Relaxed structures from a DFT study of W on Zr's site in HfZrO4 (P21)

They can include metastable forms and reference structures, such as a clean host or a free molecule. Learned potentials proposed many of the starting structures, and made any amorphous part.

A periodic cell (Hf16O64WZr15, charge +2), relaxed in r2SCAN:
96
Lattice="-0.0046 0 10.5321 10.0993 0 5.2652 -0.0023 10.1551 5.266" pbc="T T T"
O 2.108 0.873 1.979
W 1.16 2.557 2.445
Zr 3.873 0.001 2.801
O 2.684 3.147 3.271
O 0.245 1.361 3.716
O 5.226 1.272 3.858
O 0.173 6.331 3.877
O 0.272 3.764 4.001
O 2.839 5.819 4.54
O 2.874 0.714 4.581
O 7.908 0.731 4.555
Hf 3.883 2.493 5.153
Hf 1.181 5.085 5.444
O 2.22 3.295 5.955
O 7.278 3.309 5.972
O 2.236 8.444 6.009
O 4.869 1.275 6.473
O 9.954 1.334 6.455
O 4.851 6.348 6.461
O 4.876 3.8 6.683
O 2.182 0.725 7.197
O 7.22 0.728 7.173
O 2.165 5.813 7.171
O 7.198 5.79 7.176
Zr 1.176 2.539 7.718
Zr 6.242 2.558 7.746
Zr 1.176 7.639 7.735
Zr 6.237 7.624 7.732
Zr 8.907 0.008 8.04
Zr 3.866 5.086 8.063
Zr 8.887 5.102 8.081
O 7.951 3.269 8.617
O 2.88 8.344 8.626
O 7.949 8.316 8.61
O 2.846 3.269 8.655
O 0.165 1.263 9.084
O 5.231 1.279 9.139
O 0.192 6.36 9.139
O 5.226 6.351 9.135
O 5.235 3.809 9.333
O 0.191 8.933 9.336
O 5.24 8.898 9.323
O 0.15 3.812 9.368
O 2.847 0.74 9.85
O 7.94 0.754 9.816
O 2.847 5.809 9.839
O 7.897 5.809 9.832
Hf 3.88 2.523 10.353
Hf 8.913 2.551 10.358
Hf 3.885 7.623 10.361
Hf 8.928 7.623 10.366
Hf 1.158 0.011 10.669
Hf 6.242 0.004 10.704
Hf 1.175 5.087 10.685
Hf 6.215 5.079 10.698
Hf 1.223 10.112 10.723
Hf 6.226 10.145 10.697
O 7.226 3.271 11.22
O 7.255 8.364 11.235
O 2.107 3.17 11.299
O 2.212 8.343 11.257
O 4.839 1.262 11.735
O 9.938 1.256 11.658
O 4.842 6.353 11.747
O 9.904 6.366 11.742
O 4.799 3.803 11.934
O 9.907 3.811 11.914
O 4.877 8.891 11.937
O 9.925 8.919 11.925
O 7.215 0.733 12.444
O 2.154 5.76 12.442
O 7.193 5.781 12.448
Zr 6.203 2.546 12.986
Zr 1.192 7.592 13.02
Zr 6.247 7.631 13.006
Zr 8.902 5.099 13.335
Zr 3.886 5.151 13.313
Zr 3.873 10.147 13.342
O 7.892 3.268 13.873
O 2.892 8.316 13.889
O 7.954 8.337 13.872
O 5.233 6.358 14.397
O 5.114 3.808 14.594
O 0.202 8.884 14.604
O 5.248 8.893 14.609
O 7.88 5.839 15.085
Hf 8.878 2.509 15.579
Hf 3.877 7.632 15.644
Hf 8.929 7.621 15.631
Hf 6.206 5.079 15.96
O 7.272 8.384 16.508
O 9.886 6.298 16.99
O 4.882 8.892 17.207
O 9.939 8.853 17.213
O 10.012 3.748 17.323
Zr 8.911 10.135 18.558

A periodic cell (Hf16O64WZr15, atomic moments summing to 1.9 μB), relaxed in r2SCAN:
96
Lattice="-0.0046 0 10.5321 10.0993 0 5.2652 -0.0023 10.1551 5.266" pbc="T T T"
O 2.162 0.828 1.927
W 1.15 2.521 2.424
Zr 3.865 0.009 2.797
O 2.826 3.211 3.345
O 0.237 1.294 3.864
O 5.237 1.262 3.856
O 0.177 6.351 3.857
O 0.226 3.799 4.019
O 2.874 0.704 4.581
O 7.907 0.739 4.574
O 2.835 5.833 4.56
Hf 3.85 2.525 5.084
Hf 1.176 0.006 5.439
Hf 6.22 -0.001 5.438
Hf 1.17 5.076 5.417
O 2.198 3.282 5.979
O 7.25 3.287 5.962
O 2.223 8.413 5.989
O 4.853 1.275 6.466
O 9.903 1.287 6.5
O 4.851 6.353 6.458
O 4.863 3.812 6.671
O 2.156 0.719 7.195
O 7.206 0.708 7.191
O 2.158 5.794 7.175
O 7.204 5.782 7.178
Zr 6.226 2.549 7.732
Zr 1.175 2.555 7.732
Zr 1.179 7.623 7.733
Zr 6.234 7.622 7.732
Zr 3.867 0.012 8.066
Zr 8.925 0.023 8.073
Zr 3.861 5.085 8.062
Zr 8.919 5.079 8.057
O 7.938 3.249 8.609
O 2.873 3.253 8.633
O 2.887 8.329 8.607
O 7.945 8.324 8.607
O 0.181 1.278 9.141
O 5.233 1.273 9.134
O 5.228 6.348 9.122
O 0.177 6.355 9.126
O 0.182 3.819 9.332
O 5.237 3.81 9.333
O 0.189 8.9 9.336
O 5.244 8.887 9.332
O 2.846 0.747 9.84
O 7.92 0.745 9.833
O 2.842 5.82 9.828
O 7.901 5.815 9.825
Hf 8.939 2.55 10.346
Hf 3.869 2.543 10.377
Hf 3.874 7.618 10.365
Hf 8.924 7.62 10.361
Hf 1.168 0.017 10.701
Hf 6.23 0.003 10.7
Hf 1.178 5.074 10.714
Hf 6.222 5.075 10.695
O 7.253 3.274 11.228
O 2.2 8.362 11.233
O 7.246 8.353 11.228
O 2.194 3.291 11.274
O 4.855 1.269 11.729
O 9.899 1.276 11.733
O 4.851 6.344 11.723
O 9.907 6.357 11.723
O 4.868 3.807 11.934
O 9.909 3.818 11.914
O 4.867 8.887 11.941
O 9.921 8.9 11.937
O 2.164 5.819 12.443
O 7.207 5.783 12.446
O 7.207 0.703 12.455
Zr 6.23 2.542 12.993
Zr 1.184 7.63 13
Zr 6.228 7.615 13.001
Zr 8.917 0.007 13.329
Zr 3.833 5.059 13.325
Zr 8.913 5.091 13.328
O 7.932 3.249 13.877
O 2.882 8.338 13.885
O 7.939 8.325 13.872
O 5.214 6.337 14.386
O 5.205 3.798 14.595
O 0.194 8.898 14.608
O 5.243 8.887 14.602
O 7.884 5.822 15.088
Hf 8.914 2.542 15.623
Hf 3.872 7.624 15.627
Hf 8.922 7.617 15.624
Hf 6.204 5.077 15.96
O 7.252 8.361 16.496
O 9.893 6.334 16.993
O 9.928 3.778 17.204
O 4.873 8.891 17.202
O 9.916 8.886 17.203

A periodic cell (Hf16O64WZr15, charge -2), relaxed in r2SCAN:
96
Lattice="-0.0046 0 10.5321 10.0993 0 5.2652 -0.0023 10.1551 5.266" pbc="T T T"
W 1.778 1.958 2.47
Zr 3.845 0.006 2.716
O 2.898 3.304 3.328
O 0.224 1.315 3.832
O 5.231 1.299 3.873
O 0.199 6.421 3.863
O 0.061 3.951 4.194
O 2.702 0.932 4.397
O 7.932 0.742 4.599
O 2.883 5.772 4.569
Hf 3.896 2.594 5.096
Hf 6.226 0.017 5.422
Hf 1.133 0.062 5.422
Hf 1.17 5.124 5.45
O 2.123 8.163 5.844
O 7.178 3.232 5.95
O 2.21 3.306 5.98
O 4.822 1.266 6.437
O 10.047 1.353 6.528
O 4.859 6.339 6.469
O 4.838 3.812 6.707
O 2.168 0.726 7.169
O 7.216 0.717 7.186
O 2.134 5.756 7.243
O 7.21 5.789 7.205
O 1.82 10.038 7.453
Zr 1.179 2.59 7.742
Zr 6.223 7.616 7.732
Zr 1.207 7.721 7.713
Zr 6.207 2.554 7.758
Zr 8.968 0.071 8.036
Zr 3.829 5.075 8.131
Zr 8.967 5.066 8.079
O 7.901 3.262 8.612
O 2.994 8.137 8.59
O 7.932 8.361 8.594
O 2.873 3.186 8.703
O 0.199 1.321 9.146
O 5.225 1.251 9.111
O 5.233 6.341 9.137
O 0.186 6.407 9.137
O 0.241 3.846 9.325
O 0.177 8.926 9.331
O 5.23 8.92 9.321
O 5.22 3.791 9.383
O 7.936 0.753 9.816
O 7.869 5.859 9.836
O 2.9 0.609 9.89
O 2.858 5.746 9.906
Hf 8.948 2.592 10.342
Hf 8.915 7.638 10.341
Hf 3.872 7.599 10.365
Hf 3.764 2.456 10.494
Hf 6.226 5.058 10.697
Hf 1.125 5.079 10.797
O 7.207 8.344 11.203
O 2.216 8.447 11.188
O 7.279 3.295 11.252
O 2.148 3.305 11.429
O 4.957 1.235 11.7
O 9.907 1.324 11.73
O 4.868 6.335 11.73
O 9.894 6.383 11.743
O 4.874 8.889 11.928
O 9.791 8.899 11.851
O 4.873 3.782 11.977
O 9.926 3.841 11.987
O 7.235 0.714 12.457
O 7.215 5.784 12.472
O 2.164 5.88 12.465
Zr 6.258 2.549 13.021
Zr 6.255 7.629 12.991
Zr 1.17 7.693 12.992
Zr 3.853 5.109 13.309
Zr 8.948 5.127 13.342
Zr 3.877 10.153 13.313
Zr 8.931 0.056 13.352
O 2.928 8.304 13.833
O 7.955 3.272 13.912
O 7.942 8.354 13.867
O 5.239 6.354 14.39
O 5.235 3.839 14.617
O 0.195 8.943 14.56
O 5.269 8.885 14.571
O 7.9 5.845 15.113
Hf 3.89 7.591 15.606
Hf 8.933 7.647 15.614
Hf 8.97 2.596 15.681
Hf 6.263 10.145 15.928
Hf 6.241 5.076 15.994
Hf 1.172 10.137 16.017
O 7.244 8.352 16.497
O 9.695 3.97 17.047
O 9.931 6.451 17.019
O 4.844 8.87 17.144
O 9.905 8.959 17.178

A periodic cell (Hf16O64WZr15, charge -2, atomic moments summing to 1.9 μB), relaxed in r2SCAN:
96
Lattice="-0.0046 0 10.5321 10.0993 0 5.2652 -0.0023 10.1551 5.266" pbc="T T T"
O 1.86 0.064 2.089
W 1.674 2.09 2.31
Zr 3.822 0.048 2.757
O 2.82 3.338 3.397
O 0.308 1.331 3.882
O 5.266 1.311 3.882
O 0.184 6.399 3.854
O 0.045 3.947 4.198
O 2.912 0.696 4.632
O 7.928 0.733 4.588
O 2.864 5.808 4.577
Hf 3.874 2.553 5.089
Hf 1.177 0.048 5.435
Hf 6.225 0.02 5.432
Hf 1.166 5.101 5.439
O 7.198 3.246 5.948
O 2.117 8.194 5.864
O 2.202 3.275 5.992
O 4.856 1.281 6.48
O 9.998 1.307 6.484
O 4.849 6.346 6.469
O 4.847 3.815 6.69
O 2.149 0.7 7.237
O 7.238 0.71 7.189
O 2.132 5.764 7.233
O 7.198 5.775 7.204
Zr 6.221 2.552 7.742
Zr 6.21 7.623 7.736
Zr 1.194 7.693 7.706
Zr 1.189 2.577 7.756
Zr 3.878 0.015 8.072
Zr 9.004 0.084 8.057
Zr 8.96 5.046 8.063
Zr 3.834 5.076 8.107
O 7.925 3.226 8.603
O 2.942 8.211 8.591
O 7.922 8.352 8.591
O 2.907 3.2 8.662
O 0.19 1.295 9.148
O 5.238 1.264 9.134
O 0.18 6.394 9.132
O 5.219 6.352 9.133
O 0.233 3.835 9.319
O 0.195 8.928 9.319
O 5.235 8.921 9.319
O 5.244 3.808 9.372
O 7.96 0.738 9.824
O 7.859 5.851 9.827
O 2.871 0.68 9.94
O 2.85 5.783 9.871
Hf 8.891 7.613 10.339
Hf 8.963 2.577 10.359
Hf 3.868 7.622 10.355
Hf 3.86 2.505 10.46
Hf 6.221 5.081 10.707
Hf 1.129 5.096 10.757
O 7.279 3.305 11.249
O 7.195 8.334 11.203
O 2.188 8.373 11.211
O 2.212 3.344 11.3
O 4.959 1.244 11.71
O 9.916 1.31 11.75
O 4.851 6.349 11.732
O 9.886 6.359 11.731
O 4.858 8.903 11.941
O 9.803 8.877 11.863
O 4.874 3.795 11.975
O 9.93 3.826 11.993
O 7.24 0.723 12.447
O 7.208 5.792 12.473
O 2.146 5.851 12.461
Zr 6.253 2.558 13.021
Zr 6.244 7.637 12.997
Zr 1.168 7.666 12.982
Zr 8.92 0.044 13.334
Zr 3.829 5.092 13.335
Zr 8.935 5.113 13.336
O 7.953 3.269 13.906
O 2.901 8.338 13.863
O 7.944 8.359 13.866
O 5.225 6.36 14.395
O 5.222 3.833 14.609
O 0.168 8.904 14.551
O 5.259 8.893 14.582
O 7.894 5.842 15.108
Hf 3.885 7.608 15.619
Hf 8.928 7.651 15.609
Hf 8.962 2.589 15.672
Hf 1.128 10.091 15.936
Hf 6.265 10.146 15.943
Hf 6.225 5.077 15.988
O 7.241 8.351 16.497
O 9.907 6.43 17.006
O 9.765 3.923 17.071
O 4.839 8.884 17.164
O 9.904 8.941 17.175

A periodic cell (Hf16O64WZr15, charge -4), relaxed in r2SCAN:
96
Lattice="-0.0046 0 10.5321 10.0993 0 5.2652 -0.0023 10.1551 5.266" pbc="T T T"
W 1.754 2.033 2.167
Zr 3.758 0.084 2.747
O 2.876 3.286 3.345
O 0.314 1.344 3.943
O 5.27 1.322 3.881
O 0.191 6.424 3.853
O 0.06 3.975 4.191
O 7.925 0.748 4.575
O 2.881 5.77 4.569
O 2.944 0.667 4.685
Hf 3.88 2.557 5.064
Hf 6.235 0.028 5.421
Hf 1.173 0.074 5.44
Hf 1.178 5.122 5.445
O 2.12 8.159 5.836
O 7.192 3.25 5.946
O 2.199 3.267 5.98
O 4.873 1.288 6.478
O 9.926 1.322 6.514
O 4.852 6.348 6.455
O 4.827 3.811 6.666
O 7.238 0.692 7.187
O 2.137 5.747 7.237
O 7.193 5.78 7.201
O 2.143 0.704 7.25
O 1.751 10.124 7.403
Zr 6.191 7.649 7.719
Zr 1.202 7.727 7.682
Zr 1.192 2.598 7.763
Zr 6.208 2.558 7.761
Zr 3.91 0.001 8.033
Zr 9.035 0.111 8.052
Zr 3.848 5.049 8.135
Zr 8.958 5.068 8.062
O 7.961 3.212 8.581
O 2.956 8.207 8.578
O 7.93 8.355 8.572
O 2.89 3.174 8.716
O 5.263 1.242 9.13
O 0.174 6.428 9.116
O 5.213 6.369 9.115
O 0.195 1.336 9.161
O 5.311 3.841 9.285
O 0.238 3.869 9.317
O 0.195 8.942 9.316
O 5.266 8.916 9.308
O 7.97 0.74 9.817
O 7.861 5.854 9.826
O 2.963 0.465 9.853
O 2.852 5.818 9.855
Hf 8.991 2.583 10.341
Hf 3.881 7.639 10.337
Hf 8.909 7.637 10.321
Hf 3.636 2.302 10.589
Hf 6.262 0.003 10.656
Hf 6.21 5.045 10.68
Hf 1.135 5.149 10.764
O 7.3 3.302 11.234
O 7.203 8.33 11.185
O 2.186 8.388 11.195
O 2.221 3.552 11.363
O 4.996 1.234 11.727
O 4.859 6.339 11.701
O 9.892 6.375 11.725
O 9.911 1.337 11.778
O 9.786 8.886 11.833
O 4.873 8.889 11.906
O 4.9 3.787 11.97
O 9.94 3.848 11.986
O 7.256 0.714 12.435
O 7.216 5.784 12.464
O 2.143 5.922 12.472
Zr 6.256 2.553 13.004
Zr 6.259 7.623 12.976
Zr 1.169 7.712 12.98
Zr 8.937 0.068 13.341
Zr 3.812 5.074 13.288
Zr 8.942 5.127 13.332
O 2.944 8.282 13.812
O 7.955 8.344 13.845
O 7.964 3.277 13.897
O 5.227 6.347 14.37
O 0.18 8.942 14.525
O 5.296 8.873 14.545
O 5.239 3.838 14.6
O 7.895 5.848 15.105
Hf 3.895 7.609 15.585
Hf 8.927 7.672 15.596
Hf 8.974 2.614 15.679
Hf 6.22 5.077 15.98
Hf 1.172 10.147 15.972
O 7.235 8.352 16.481
O 9.736 3.974 17.047
O 9.89 6.47 17.019
O 4.824 8.884 17.122
O 9.895 8.974 17.153

A periodic cell (Hf16O64WZr15, charge -3, atomic moments summing to 0.9 μB), relaxed in r2SCAN:
96
Lattice="-0.0046 0 10.5321 10.0993 0 5.2652 -0.0023 10.1551 5.266" pbc="T T T"
O 1.82 -0.001 2.159
W 1.692 2.068 2.179
Zr 3.803 0.045 2.752
O 2.854 3.284 3.365
O 0.305 1.343 3.872
O 5.263 1.311 3.879
O 0.186 6.42 3.862
O 0.056 3.963 4.196
O 2.915 0.699 4.629
O 7.925 0.749 4.586
O 2.872 5.777 4.579
Hf 3.875 2.557 5.077
Hf 6.233 0.022 5.431
Hf 1.175 0.067 5.424
Hf 1.17 5.112 5.449
O 2.123 8.17 5.863
O 2.197 3.271 5.991
O 7.191 3.251 5.955
O 4.861 1.28 6.475
O 9.945 1.322 6.509
O 4.849 6.343 6.466
O 4.826 3.809 6.683
O 2.148 0.7 7.235
O 7.227 0.698 7.196
O 2.128 5.741 7.248
O 7.192 5.778 7.208
Zr 6.204 7.631 7.734
Zr 1.201 7.707 7.703
Zr 1.185 2.589 7.758
Zr 6.201 2.557 7.765
Zr 9.003 0.091 8.055
Zr 3.842 5.055 8.136
Zr 8.955 5.063 8.074
O 7.936 3.225 8.596
O 2.959 8.195 8.588
O 7.928 8.36 8.587
O 2.886 3.16 8.718
O 5.246 1.249 9.14
O 0.174 6.417 9.135
O 5.213 6.359 9.129
O 0.2 1.329 9.161
O 5.267 3.821 9.326
O 0.234 3.862 9.33
O 0.188 8.936 9.323
O 5.245 8.922 9.315
O 7.963 0.735 9.826
O 7.856 5.856 9.832
O 2.951 0.502 9.885
O 2.844 5.802 9.871
Hf 8.975 2.581 10.343
Hf 8.908 7.634 10.335
Hf 3.872 7.624 10.355
Hf 3.684 2.357 10.552
Hf 6.208 5.048 10.692
Hf 1.119 5.148 10.768
O 7.29 3.293 11.241
O 7.206 8.336 11.2
O 2.184 8.391 11.2
O 2.232 3.518 11.384
O 4.965 1.222 11.729
O 4.852 6.33 11.716
O 9.888 6.372 11.737
O 9.919 1.328 11.752
O 4.868 8.884 11.922
O 9.807 8.886 11.859
O 4.886 3.774 11.976
O 9.928 3.84 11.993
O 7.25 0.718 12.443
O 7.21 5.779 12.471
O 2.137 5.908 12.475
Zr 6.254 2.554 13.014
Zr 6.247 7.616 12.989
Zr 1.164 7.705 12.992
Zr 8.936 0.062 13.346
Zr 3.804 5.064 13.305
Zr 8.936 5.124 13.338
Zr 3.894 10.152 13.313
O 2.931 8.29 13.831
O 7.957 3.275 13.905
O 7.946 8.345 13.857
O 5.219 6.341 14.38
O 5.232 3.829 14.61
O 0.181 8.943 14.551
O 5.283 8.873 14.566
O 7.891 5.845 15.113
Hf 3.885 7.601 15.6
Hf 8.922 7.668 15.608
Hf 8.961 2.609 15.678
Hf 6.259 10.149 15.934
Hf 6.217 5.075 15.986
Hf 1.173 10.144 16
O 7.233 8.348 16.493
O 9.889 6.459 17.023
O 9.758 3.949 17.073
O 4.832 8.878 17.153
O 9.896 8.967 17.165

A periodic cell (Hf16O64WZr15, charge -1, atomic moments summing to 1 μB), relaxed in r2SCAN:
96
Lattice="-0.0046 0 10.5321 10.0993 0 5.2652 -0.0023 10.1551 5.266" pbc="T T T"
O 2.15 0.804 1.928
W 1.122 2.496 2.403
Zr 3.852 0.013 2.799
O 2.841 3.229 3.349
O 0.256 1.263 3.929
O 5.229 1.26 3.856
O 0.168 6.358 3.851
O 0.196 3.807 4.027
O 2.876 0.691 4.59
O 7.886 0.743 4.568
O 2.819 5.845 4.561
Hf 3.83 2.523 5.068
Hf 1.16 0.012 5.443
Hf 1.155 5.069 5.406
Hf 6.213 0.003 5.451
O 2.188 3.279 5.979
O 7.238 3.282 5.961
O 2.214 8.408 5.986
O 9.817 1.221 6.497
O 4.835 1.277 6.468
O 4.843 6.355 6.456
O 4.854 3.815 6.669
O 2.141 0.719 7.2
O 7.178 0.709 7.206
O 2.149 5.792 7.172
O 7.2 5.788 7.176
Zr 6.215 2.544 7.73
Zr 1.17 2.558 7.739
Zr 1.17 7.62 7.732
Zr 6.23 7.624 7.733
Zr 3.856 0.02 8.072
Zr 8.944 0.047 8.083
Zr 3.852 5.087 8.058
Zr 8.921 5.069 8.053
O 2.875 3.256 8.622
O 7.916 3.262 8.615
O 2.882 8.328 8.602
O 7.938 8.331 8.606
O 5.221 1.274 9.136
O 0.162 6.349 9.117
O 5.22 6.346 9.114
O 0.172 1.284 9.152
O 0.188 3.82 9.324
O 5.227 3.813 9.338
O 0.188 8.882 9.339
O 5.238 8.885 9.339
O 2.832 0.764 9.84
O 7.893 0.77 9.834
O 2.831 5.833 9.817
O 7.886 5.832 9.819
Hf 8.943 2.552 10.343
Hf 3.858 2.554 10.386
Hf 3.867 7.619 10.365
Hf 8.916 7.625 10.363
Hf 1.155 0.033 10.724
Hf 6.221 0.005 10.701
Hf 1.174 5.073 10.721
Hf 6.22 5.078 10.695
O 7.265 3.286 11.239
O 2.196 8.361 11.237
O 7.236 8.353 11.229
O 2.229 3.35 11.267
O 4.846 1.273 11.73
O 4.852 6.348 11.71
O 9.898 6.348 11.715
O 9.878 1.281 11.76
O 4.89 3.812 11.937
O 9.911 3.818 11.922
O 4.858 8.889 11.95
O 9.913 8.876 11.941
O 2.156 5.843 12.443
O 7.206 5.791 12.448
O 7.193 0.701 12.457
Zr 6.229 2.543 12.999
Zr 1.173 7.64 13.001
Zr 6.222 7.615 13.007
Zr 8.906 0.017 13.339
Zr 3.801 5.027 13.321
Zr 8.906 5.085 13.325
O 7.935 3.247 13.883
O 7.925 8.335 13.877
O 2.872 8.352 13.888
O 5.205 6.329 14.384
O 5.213 3.793 14.599
O 0.185 8.906 14.611
O 5.231 8.887 14.607
O 7.876 5.821 15.087
Hf 8.924 2.545 15.639
Hf 3.859 7.621 15.623
Hf 8.91 7.615 15.616
Hf 6.197 5.074 15.961
O 7.245 8.363 16.496
O 9.889 6.348 16.991
O 9.893 3.792 17.169
O 4.866 8.89 17.208
O 9.905 8.894 17.204

A periodic cell (Hf16O64WZr15, charge +1, atomic moments summing to 1 μB), relaxed in r2SCAN:
96
Lattice="-0.0046 0 10.5321 10.0993 0 5.2652 -0.0023 10.1551 5.266" pbc="T T T"
O 2.116 0.84 1.976
W 1.181 2.546 2.434
Zr 3.869 0.002 2.802
O 2.755 3.22 3.338
O 0.255 1.302 3.801
O 5.234 1.268 3.854
O 0.177 6.333 3.862
O 0.274 3.768 4.007
O 2.878 0.715 4.583
O 7.909 0.741 4.568
O 2.839 5.841 4.555
Hf 3.863 2.519 5.11
Hf 1.184 5.078 5.43
O 2.216 3.293 5.99
O 7.275 3.307 5.971
O 2.233 8.433 6.003
O 4.86 1.279 6.464
O 9.926 1.314 6.486
O 4.854 6.351 6.461
O 4.876 3.807 6.675
O 2.17 0.72 7.196
O 7.215 0.718 7.182
O 2.168 5.805 7.176
O 7.208 5.789 7.177
Zr 1.178 2.544 7.727
Zr 6.239 2.55 7.735
Zr 1.18 7.632 7.734
Zr 6.236 7.622 7.733
Zr 3.872 0.004 8.071
Zr 8.924 0.02 8.06
Zr 3.867 5.084 8.064
Zr 8.906 5.086 8.06
O 7.956 3.256 8.608
O 2.884 8.334 8.622
O 7.947 8.32 8.612
O 2.86 3.261 8.655
O 0.174 1.265 9.117
O 5.231 1.278 9.138
O 5.232 6.348 9.129
O 0.189 6.352 9.13
O 0.169 3.813 9.348
O 5.245 3.807 9.329
O 0.19 8.904 9.339
O 5.243 8.891 9.33
O 7.932 0.749 9.826
O 2.855 5.805 9.84
O 7.904 5.806 9.827
O 2.847 0.746 9.855
Hf 8.939 2.545 10.345
Hf 3.884 2.534 10.364
Hf 3.883 7.616 10.368
Hf 8.928 7.616 10.364
Hf 1.16 0.013 10.69
Hf 6.239 0.004 10.703
Hf 1.171 5.085 10.693
Hf 6.223 5.076 10.697
Hf 1.197 10.138 10.704
Hf 6.222 10.152 10.701
O 7.246 3.268 11.219
O 2.209 8.35 11.244
O 7.252 8.358 11.231
O 2.145 3.214 11.298
O 4.847 1.263 11.734
O 9.922 1.263 11.697
O 4.849 6.345 11.741
O 9.912 6.359 11.73
O 4.839 3.805 11.929
O 9.912 3.813 11.911
O 4.873 8.89 11.941
O 9.922 8.909 11.931
O 2.16 5.784 12.443
O 7.205 5.781 12.445
O 7.214 0.716 12.453
Zr 6.223 2.544 12.987
Zr 1.191 7.609 13.01
Zr 6.24 7.623 13.005
Zr 3.86 5.101 13.325
Zr 8.912 5.091 13.329
O 7.917 3.256 13.876
O 2.886 8.331 13.888
O 7.946 8.333 13.872
O 5.224 6.348 14.392
O 5.173 3.805 14.594
O 0.2 8.886 14.61
O 5.248 8.892 14.606
O 7.885 5.831 15.083
Hf 8.901 2.525 15.608
Hf 3.878 7.633 15.638
Hf 8.923 7.619 15.626
Hf 6.21 5.082 15.959
O 7.264 8.374 16.504
O 9.89 6.318 16.985
O 4.88 8.892 17.208
O 9.93 8.869 17.21
O 10 3.78 17.261
Zr 8.915 10.144 18.578

A periodic cell (Hf16O64WZr15, charge -2, atomic moments summing to 1.9 μB), relaxed in r2SCAN:
96
Lattice="-0.0046 0 10.5321 10.0993 0 5.2652 -0.0023 10.1551 5.266" pbc="T T T"
W 1.328 2.296 2.024
O 2.061 0.327 2.101
O 2.874 3.152 3.276
O 0.21 1.36 3.81
O 5.252 1.274 3.884
O 0.179 6.434 3.868
O 0.017 3.977 4.233
O 2.895 0.704 4.611
O 7.881 0.777 4.567
O 2.839 5.772 4.559
Hf 3.825 2.539 5.062
Hf 1.158 0.069 5.402
Hf 6.225 0.021 5.457
Hf 1.146 5.111 5.455
O 2.173 8.268 5.923
O 2.179 3.287 5.966
O 7.254 3.302 5.982
O 9.767 1.245 6.502
O 4.832 1.29 6.471
O 4.842 6.345 6.454
O 4.855 3.821 6.697
O 2.132 0.72 7.21
O 7.164 0.709 7.211
O 2.133 5.78 7.229
O 7.193 5.783 7.203
Zr 6.207 2.559 7.749
Zr 6.24 7.605 7.74
Zr 1.196 7.68 7.717
Zr 1.17 2.578 7.753
Zr 3.864 0.02 8.059
Zr 8.927 0.058 8.085
Zr 3.845 5.089 8.091
Zr 8.951 5.077 8.092
Zr 3.896 10.122 8.104
O 2.874 3.221 8.645
O 7.894 3.268 8.616
O 2.936 8.251 8.61
O 7.928 8.374 8.606
O 0.153 1.34 9.133
O 5.239 1.274 9.15
O 5.213 6.347 9.118
O 0.166 6.418 9.143
O 0.184 8.942 9.326
O 5.205 3.812 9.371
O 0.208 3.877 9.383
O 5.246 8.887 9.351
O 2.908 0.673 9.847
O 7.898 0.735 9.843
O 2.827 5.853 9.839
O 7.864 5.888 9.824
Hf 8.942 2.571 10.346
Hf 3.799 2.509 10.414
Hf 3.855 7.617 10.384
Hf 8.926 7.664 10.363
Hf 6.2 0.008 10.705
Hf 6.226 5.07 10.702
Hf 1.147 5.18 10.75
Hf 1.194 0.071 10.76
O 2.171 8.407 11.21
O 7.235 8.371 11.235
O 7.276 3.294 11.25
O 2.376 3.622 11.318
O 9.897 1.316 11.726
O 4.854 6.332 11.703
O 9.88 6.379 11.744
O 4.819 1.256 11.765
O 4.853 8.883 11.947
O 9.887 8.897 11.925
O 4.937 3.797 11.973
O 9.921 3.837 12.028
O 7.191 0.725 12.449
O 7.21 5.794 12.461
O 2.14 5.953 12.472
Zr 6.245 2.559 13.031
Zr 6.213 7.605 13.007
Zr 1.147 7.725 13.01
Zr 8.905 0.057 13.343
Zr 3.749 4.993 13.274
Zr 8.919 5.128 13.351
O 7.936 3.289 13.912
O 2.883 8.347 13.867
O 7.925 8.329 13.876
O 5.185 6.321 14.357
O 5.205 3.803 14.624
O 5.244 8.878 14.599
O 0.17 8.973 14.589
O 7.875 5.85 15.114
Hf 3.86 7.587 15.598
Hf 8.906 7.665 15.622
Hf 8.959 2.589 15.661
Hf 6.202 5.073 15.972
O 7.229 8.367 16.502
O 9.85 6.406 17.026
O 9.979 3.829 17.234
O 4.86 8.87 17.201
O 9.881 8.952 17.176
